Relaxed surfaces of Ge2SbTe4 (C2/m)

Miller indices refer to the conventional cell with roughly a = 16.3 Å, b = 4.1 Å, c = 7.3 Å, beta = 116.2°. A slab's termination, or an adsorbate's site, needn't be the most stable one. Unless it was free, the lattice is the bulk crystal's, which may come from another functional.

A (20-1) slab (4 Ge, 2 Sb and 8 Te atoms), relaxed in RPBE:
14
Lattice="4.1582 0 0 2.0791 8.2788 0 0 0 24.9316" pbc="T T F"
Te 4.154 7.122 7.164
Te 4.153 2.746 7.812
Ge 2.074 4.703 7.813
Sb 2.074 8.105 9.049
Te 2.078 5.35 10.481
Ge 4.154 3.236 10.697
Te 2.078 1.165 11.153
Te 4.159 3.682 13.778
Ge 2.083 1.611 14.235
Te 2.08 7.775 14.451
Sb 2.084 5.021 15.883
Ge 4.164 0.143 17.119
Te 2.085 2.101 17.12
Te 4.162 6.004 17.768

A (20-1) slab (8 Ge, 4 Sb and 16 Te atoms), relaxed in RPBE with the first 18 atoms held:
28
Lattice="8.3163 0 0 2.0791 8.2788 0 0 0 24.9316" pbc="T T F"
Te 4.154 7.122 5.914
Te 8.312 7.122 5.914
Te 4.153 2.746 6.562
Te 8.311 2.746 6.562
Ge 2.074 4.703 6.563
Ge 6.232 4.703 6.563
Sb 2.074 8.105 7.799
Sb 6.232 8.105 7.799
Te 2.078 5.35 9.231
Te 6.236 5.35 9.231
Ge 4.154 3.236 9.447
Ge 8.312 3.236 9.447
Te 2.078 1.165 9.903
Te 6.236 1.165 9.903
Te 4.159 3.682 12.528
Te 8.317 3.682 12.528
Ge 2.083 1.611 12.985
Ge 6.241 1.611 12.985
Te 2.084 7.769 13.207
Te 6.244 7.773 13.203
Sb 2.079 5.034 14.637
Sb 6.237 5.022 14.638
Ge 8.337 0.147 15.874
Ge 4.169 0.152 15.867
Te 2.084 2.102 15.875
Te 6.238 2.106 15.873
Te 4.155 6.015 16.52
Te 8.311 5.997 16.524

A (312) slab (18 Ge, 9 Sb and 36 Te atoms), relaxed in r2SCAN+rVV10:
63
Lattice="10.0954 0 0 -2.4601 10.5622 0 0 0 31.3966" pbc="T T F"
Te 8.802 1.823 6.274
Te 0.032 4.081 7.042
Te 3.3 10.478 7.372
Ge 6.565 2.521 7.604
Sb 3.022 0.044 7.979
Te 3.548 6.554 8.243
Ge 5.505 8.406 8.622
Ge 5.449 4.722 9.058
Te 7.579 6.58 9.052
Te 3.399 2.43 9.395
Sb 0.317 2.624 9.41
Te 7.495 2.407 10.19
Te 0.797 8.941 10.311
Ge 5.411 0.296 10.571
Ge 3.023 7.043 10.936
Te 0.81 4.824 11.183
Te 4.995 9.091 11.22
Sb 7.935 5.211 11.553
Te 4.912 5.043 11.969
Te 0.753 0.858 12.347
Ge 2.745 2.791 12.403
Ge 0.329 9.736 13.084
Te 4.906 1.114 13.18
Te -1.648 7.485 13.336
Sb 5.366 7.414 13.838
Te 2.439 7.521 14.055
Te 8.366 3.385 14.308
Ge 0.25 5.416 14.449
Ge 0.314 1.626 14.946
Te 2.38 3.636 15.069
Te 5.887 9.984 15.356
Sb 2.906 10.002 15.698
Te -0.076 10.021 16.041
Te 5.891 5.807 16.328
Ge 7.958 7.817 16.451
Ge 8.022 4.026 16.947
Te -0.094 6.058 17.089
Te 5.833 1.922 17.341
Sb 2.905 2.029 17.559
Te -0.176 1.958 18.06
Te 3.366 8.329 18.217
Ge 5.482 10.269 18.313
Ge 5.526 6.652 18.994
Te 7.518 8.585 19.05
Te 3.359 4.4 19.428
Sb 0.336 4.232 19.843
Te 3.276 0.352 20.177
Te 7.461 4.619 20.214
Ge 5.249 2.4 20.461
Ge 2.861 9.147 20.826
Te 7.474 0.502 21.086
Te 0.777 7.036 21.206
Sb 7.954 6.819 21.986
Te 4.873 7.013 22.001
Te 0.693 2.863 22.344
Ge 2.823 4.721 22.339
Ge 2.766 1.037 22.774
Te 4.724 2.889 23.154
Sb 5.249 9.398 23.417
Ge 1.707 6.922 23.792
Te 2.511 9.527 24.025
Te 8.24 5.361 24.355
Te -0.53 7.62 25.123

A (51-3) slab (12 Ge, 6 Sb and 24 Te atoms), relaxed in r2SCAN+rVV10 with the first 19 atoms held:
42
Lattice="8.3585 0 0 2.2467 12.7795 0 0 0 28.152" pbc="T T F"
Sb 6.371 6.849 11.628
Te 2.696 10.352 12.115
Te 5.758 3.934 12.167
Ge 3.081 5.409 12.468
Ge 8.667 11.712 12.761
Te 3.744 0.408 13.063
Te 9.052 6.769 13.115
Sb 5.377 10.273 13.602
Te 7.814 0.997 14.089
Te 4.764 7.359 14.141
Ge 2.088 8.834 14.443
Ge 5.427 2.357 14.736
Te 2.75 3.832 15.037
Te 8.059 10.194 15.089
Sb 2.137 0.918 15.576
Te 6.821 4.421 16.064
Te 3.77 10.783 16.115
Ge 9.452 12.258 16.417
Ge 4.433 5.781 16.71
Te 0.913 5.124 7.357
Te 4.629 3.228 8.088
Te 7.833 7.022 8.792
Ge 2.743 4.644 9.122
Sb 7.403 3.375 9.774
Te 6.924 0.638 10.041
Te 3.618 6.941 10.067
Ge 4.512 1.894 10.553
Ge 9.466 8.283 10.846
Te 6.913 9.692 10.968
Te 1.708 3.285 11.151
Te 4.829 0.844 17.072
Te 1.625 7.535 17.356
Sb 1.19 4.297 17.688
Te 0.622 1.516 18.136
Te 5.737 7.842 18.156
Ge 6.291 2.908 18.284
Ge 3.422 9.163 18.718
Te 3.864 4.225 19.081
Sb 8.737 7.588 19.914
Te 8.045 4.88 20.158
Ge 5.101 6.316 20.335
Te 2.898 7.764 21.218

A (51-3) slab (18 Ge, 9 Sb and 36 Te atoms), relaxed in r2SCAN+rVV10 with the first 19 atoms held:
63
Lattice="8.3585 0 0 2.2467 12.7795 0 0 0 34.075" pbc="T T F"
Ge 2.088 8.834 14.443
Ge 5.427 2.357 14.736
Te 2.75 3.832 15.037
Te 8.059 10.194 15.089
Sb 2.137 0.918 15.576
Te 6.821 4.421 16.064
Te 3.77 10.783 16.115
Ge 9.452 12.258 16.417
Ge 4.433 5.781 16.71
Te 1.756 7.256 17.012
Te 4.818 0.838 17.063
Sb 1.143 4.342 17.551
Te 5.827 7.846 18.038
Te 0.53 1.428 18.09
Ge 6.212 2.903 18.391
Ge 3.439 9.206 18.684
Te 3.824 4.263 19.038
Te 9.121 10.681 18.986
Sb 8.508 7.766 19.525
Te 9.246 5.161 7.368
Te 4.487 3.196 8.025
Te 7.804 7.094 8.75
Ge 2.66 4.598 9.165
Sb 7.379 3.209 9.714
Te 6.846 0.473 9.934
Te 3.478 6.942 10.074
Ge 4.403 1.732 10.396
Ge 9.319 8.336 10.867
Te 6.757 9.653 10.917
Te 1.581 3.259 11.175
Sb 6.134 6.824 11.448
Te 5.672 3.716 11.982
Te 2.725 10.358 12.125
Ge 2.844 5.468 12.627
Ge 8.76 11.799 12.749
Te 3.656 0.34 13.084
Te 8.879 6.844 13.143
Sb 5.383 10.301 13.616
Te 4.7 7.247 14.018
Te 7.808 1.029 14.077
Te 7.902 4.838 20.056
Te 4.826 11.266 20.081
Ge 5.237 6.39 20.325
Ge 2.351 12.695 20.62
Te 5.889 1.352 20.98
Te 2.839 7.706 21.017
Sb 7.485 11.27 21.541
Te 1.599 1.92 22.011
Te 6.96 8.294 22.013
Ge 4.214 9.77 22.285
Ge 7.645 3.306 22.608
Te 10.22 11.137 22.997
Te 4.759 5.097 23.311
Sb 4.381 1.851 23.699
Te 8.897 5.356 24.071
Te 6.043 11.844 24.112
Ge 1.092 0.391 24.207
Ge 6.59 6.707 24.618
Te 7.031 1.737 25.036
Sb 3.538 5.135 25.865
Te 2.842 2.421 26.116
Ge 8.247 3.853 26.265
Te 6.065 5.32 27.147

A (111) slab (8 Ge, 4 Sb and 16 Te atoms), relaxed in r2SCAN+rVV10 with the first 14 atoms held:
28
Lattice="8.2883 0 0 2.0141 7.9826 0 0 0 25.7403" pbc="T T F"
Sb 7.286 2.334 10.328
Te 4.631 2.97 11.633
Te 5.68 7 11.617
Ge 3.173 5.667 11.805
Ge 2.109 1.334 12.037
Te 7.891 0.002 12.225
Te 8.939 4.032 12.21
Sb 6.284 4.668 13.515
Te 2.663 1.351 14.805
Te 3.629 5.304 14.82
Ge 0.157 0.018 14.993
Ge 1.107 3.668 15.225
Te 6.889 2.335 15.413
Te 7.937 6.365 15.397
Sb 1.984 7.827 7.423
Te 6.676 4.558 8.338
Te 5.702 0.567 8.384
Te 1.493 1.71 8.78
Ge 4.385 3.234 8.794
Ge 5.266 6.803 8.94
Te 2.609 5.533 9.031
Sb 5.116 6.813 16.717
Te 1.596 3.675 18.034
Ge 8.007 5.479 17.952
Ge 7.582 2.154 18.102
Te 2.679 7.755 18.356
Te 5.632 4.613 18.535
Te 8.392 7.418 19.548

A (311) slab (10 Ge, 5 Sb and 20 Te atoms), relaxed in r2SCAN+rVV10:
35
Lattice="8.2327 0 0 -0.0099 10.0954 0 0 0 25.1825" pbc="T T F"
Te 5.907 0.507 7.006
Te 1.441 1.026 7.146
Te 6.418 4.296 7.438
Sb 5.817 7.875 7.453
Ge 3.865 2.477 7.578
Te 2.186 5.021 7.864
Ge 0.35 3.199 8.244
Te 8.056 8.07 9.48
Te 3.952 8.192 9.529
Ge 1.646 0.181 9.776
Ge 6.157 0.039 9.998
Sb 4.148 5.174 10.059
Te 4.064 2.155 10.317
Te 8.073 2.244 10.656
Te 2.185 5.653 12.101
Te 6.304 5.656 12.332
Ge 8.099 7.807 12.278
Sb 2.17 2.685 12.591
Ge 4.463 7.659 12.904
Te 6.258 9.809 12.85
Te 2.144 9.812 13.082
Te 4.499 3.126 14.527
Te 0.275 3.215 14.866
Sb 0.191 0.196 15.124
Ge 6.415 5.331 15.185
Ge 2.693 5.189 15.406
Te 0.377 7.274 15.653
Te 4.506 7.396 15.702
Ge 3.989 2.171 16.938
Te 2.153 0.349 17.318
Ge 0.474 2.893 17.605
Te 6.154 1.074 17.744
Sb 6.745 7.591 17.729
Te 2.898 4.345 18.037
Te 6.665 4.863 18.177

A (71-2) slab (12 Ge, 6 Sb and 24 Te atoms), relaxed in r2SCAN+rVV10:
42
Lattice="10.1532 0 0 2.331 10.5914 0 0 0 26.0235" pbc="T T F"
Te 10.269 6.982 7.177
Te 4.85 7.223 7.898
Sb 7.769 4.888 8.284
Te 9.464 2.744 8.505
Ge 2.324 7.376 8.527
Ge 1.868 3.603 8.808
Te 5.41 3.373 8.999
Te 12.04 9.931 9.137
Ge 4.873 9.619 9.488
Sb 9.7 8.014 9.941
Te 7.719 10.104 9.869
Ge 4.818 5.723 10.391
Te 1.938 5.724 10.573
Te 2.285 1.855 10.927
Te 7.807 5.999 10.906
Ge 5.246 2.029 11.582
Te 4.449 8.398 11.914
Te 8.005 2.139 12.05
Sb 2.348 10.505 12.1
Ge 7.139 8.881 12.356
Te 10.299 8.756 12.97
Te 4.639 4.433 13.054
Ge 7.799 4.308 13.668
Sb 2.437 2.683 13.924
Te 4.602 0.458 13.973
Te 10.489 4.79 14.109
Ge 7.362 0.568 14.442
Te 0.169 0.742 15.097
Te 7.131 7.189 15.117
Te 2.847 7.464 15.451
Ge 10.12 7.465 15.633
Sb 5.238 5.174 16.082
Te 7.219 3.084 16.154
Ge 10.066 3.569 16.536
Te 2.898 3.257 16.887
Te 9.528 9.815 17.025
Ge 2.917 9.585 17.215
Ge 2.461 5.812 17.497
Te 5.475 10.444 17.519
Sb 7.169 8.3 17.74
Te 10.088 5.965 18.126
Te 4.669 6.207 18.846

A (510) slab (10 Ge, 5 Sb and 20 Te atoms), relaxed in r2SCAN+rVV10:
35
Lattice="7.1531 0 0 -3.4948 12.496 0 0 0 25.3903" pbc="T T F"
Te 2.813 1.041 7.137
Ge 3.828 3.633 7.425
Te 5.044 6.562 7.786
Te 6.349 0.109 8.076
Sb 4.065 9.13 8.107
Te 1.364 4.513 8.22
Ge 0.942 1.951 8.691
Te -0.894 10.403 9.507
Ge 4.078 0.546 9.558
Te 4.977 3.236 9.983
Sb 3.553 5.892 10.265
Te 2.541 8.691 10.442
Ge -3.124 11.46 10.993
Te 1.156 1.607 11.276
Te -1.181 6.874 11.87
Ge -0.06 9.591 12.067
Te 1.455 12.253 12.398
Sb 3.658 2.526 12.695
Te 2.367 5.295 12.992
Ge 3.882 7.957 13.323
Te -2.15 10.674 13.52
Te 6.161 3.445 14.114
Ge -0.207 6.088 14.397
Te 1.281 8.857 14.949
Sb 0.269 11.656 15.125
Te 2.34 1.815 15.407
Ge 3.239 4.506 15.833
Te 4.715 7.145 15.883
Ge -0.779 3.101 16.699
Te 5.952 0.539 17.17
Te 0.967 4.943 17.314
Sb -0.244 8.417 17.283
Te -1.222 10.986 17.604
Ge 3.488 1.419 17.966
Te 4.503 4.011 18.253

A (31-3) slab (10 Ge, 5 Sb and 20 Te atoms), relaxed in r2SCAN+rVV10 with the first 14 atoms held:
35
Lattice="10.0954 0 0 -0.2147 10.1509 0 0 0 24.6184" pbc="T T F"
Ge -0.086 5.162 11.109
Te 9.561 2.13 11.305
Sb 2.468 2.507 11.28
Te 5.471 2.884 11.256
Te 4.44 7.211 11.257
Te 0.282 7.954 11.304
Ge 4.808 10.003 11.451
Ge 2.382 7.669 13.167
Sb 4.936 5.014 13.338
Te 7.939 5.391 13.314
Te 6.908 9.718 13.315
Te 2.964 0.31 13.362
Te 1.934 4.637 13.363
Ge 7.49 2.359 13.509
Te 0.315 8.212 7.033
Te 9.534 2.153 7.081
Ge 9.99 4.832 7.377
Sb 7.696 7.702 7.369
Sb 0.187 0.129 9.095
Te 3.02 0.665 9.139
Te 1.982 4.775 9.086
Ge 7.723 2.41 9.152
Te 7.908 5.395 9.152
Te 6.914 9.687 9.166
Ge 2.247 7.526 9.464
Ge 4.929 10.11 15.177
Te 5.39 2.748 15.462
Te 4.604 7.087 15.492
Te 9.422 2.054 15.585
Ge 9.085 4.654 15.622
Te 1.213 5.886 15.831
Sb 7.365 7.696 15.832
Ge 7.355 2.161 17.335
Te 7.784 5.494 17.675
Te 6.579 9.672 17.721

A (100) slab (8 Ge, 4 Sb and 16 Te atoms), relaxed in r2SCAN+rVV10:
28
Lattice="7.1531 0 0 0 8.1514 0 0 0 28.7477" pbc="T T F"
Sb 7.12 0 7.495
Te 2.397 0 9.035
Te 6.002 2.065 9.004
Te 2.508 4.076 8.999
Te 6.002 6.087 9.004
Ge 0.303 4.076 10.585
Ge 3.421 2.125 10.713
Ge 3.421 6.026 10.713
Ge 0.195 0 10.962
Te 4.882 4.076 12.392
Te 1.225 2.117 12.506
Te 1.225 6.035 12.506
Te 4.87 0 12.6
Sb 3.658 2.056 14.374
Sb 3.658 6.095 14.374
Te 2.446 0 16.148
Te 6.091 2.117 16.241
Te 6.091 6.035 16.241
Te 2.434 4.076 16.355
Ge 7.122 0 17.786
Ge 3.895 2.125 18.035
Ge 3.895 6.026 18.035
Ge 7.014 4.076 18.163
Te 4.92 0 19.712
Te 1.314 2.065 19.744
Te 4.809 4.076 19.749
Te 1.314 6.087 19.744
Sb 0.196 0 21.252

A (111) slab (16 Ge, 8 Sb and 32 Te atoms), relaxed in r2SCAN+rVV10 with the first 26 atoms held:
56
Lattice="8.2327 0 0 -4.0553 16.0728 0 0 0 27.0302" pbc="T T F"
Te 6.149 4.242 11.617
Te 1.985 4.273 11.633
Te -0.043 12.309 11.633
Te 4.121 12.278 11.617
Ge 4.243 6.346 11.805
Ge 2.216 14.383 11.805
Ge -0.218 6.318 12.037
Ge -2.246 14.354 12.037
Te -0.096 0.386 12.225
Te 4.068 0.355 12.21
Te -2.123 8.422 12.225
Te 2.041 8.391 12.21
Sb 4.035 3.085 13.515
Sb 2.008 11.122 13.515
Te -0.066 5.785 14.805
Te 4.003 5.815 14.82
Te -2.094 13.821 14.805
Te 1.975 13.852 14.82
Ge -1.971 7.889 14.993
Ge -3.999 15.925 14.993
Ge 1.8 7.861 15.225
Ge -0.228 15.897 15.225
Te 1.922 1.928 15.413
Te 6.086 1.898 15.397
Te 4.058 9.934 15.397
Te -0.106 9.965 15.413
Sb 3.87 15.899 7.465
Te 3.559 3.112 8.092
Te -2.045 10.64 8.319
Te 1.962 10.676 8.284
Te -0.245 2.464 8.39
Te 0.075 6.625 8.797
Ge 0.028 12.532 8.819
Te -2.052 15.007 8.788
Ge 5.907 4.665 8.906
Ge 4.082 12.335 8.913
Te 4.268 6.982 9.077
Te 1.814 14.93 9.087
Ge 2.328 5.232 9.151
Sb 2.012 1.583 10.137
Sb 0.043 9.484 10.23
Sb 6 4.722 16.8
Sb 4.031 12.624 16.893
Ge 3.715 8.974 17.879
Te 0.174 15.35 17.944
Te 1.775 7.225 17.953
Ge 1.961 1.872 18.117
Ge 0.136 9.542 18.124
Ge 6.015 1.675 18.212
Te 5.969 7.582 18.233
Te 4.04 15.273 18.242
Te -1.945 11.742 18.64
Te 4.082 3.531 18.746
Te -0.144 3.567 18.711
Te 2.484 11.095 18.938
Sb -1.882 14.381 19.565

A (31-2) slab (8 Ge, 4 Sb and 16 Te atoms), relaxed in r2SCAN+rVV10 with the first 14 atoms held:
28
Lattice="8.3585 0 0 3.2404 9.5613 0 0 0 26.1997" pbc="T T F"
Ge 3.29 1.582 10.692
Te 2.627 6.599 11.143
Sb 0 0 11.217
Te 8.972 2.963 11.292
Ge 8.309 7.979 11.743
Te 4.684 3.327 12.418
Te 5.922 9.177 12.656
Ge 2.296 4.525 13.331
Te 9.992 9.541 13.782
Sb 7.365 2.943 13.856
Te 7.978 5.905 13.931
Ge 4.075 1.361 14.382
Te 3.69 6.27 15.057
Te 1.687 2.558 15.295
Te 9.88 6.947 7.089
Ge 7.545 8.182 8.116
Sb 3.968 6.779 8.516
Te 4.711 9.458 8.576
Ge 9.387 5.185 9.248
Te 5.639 0.377 9.724
Te 7.003 6.217 9.971
Ge 9.171 7.568 16.008
Sb 6.319 5.864 16.382
Te 5.872 2.166 16.611
Te 6.739 8.607 16.709
Ge 2.618 4.562 16.775
Te 9.088 5.711 18.087
Te 4.4 3.654 18.41
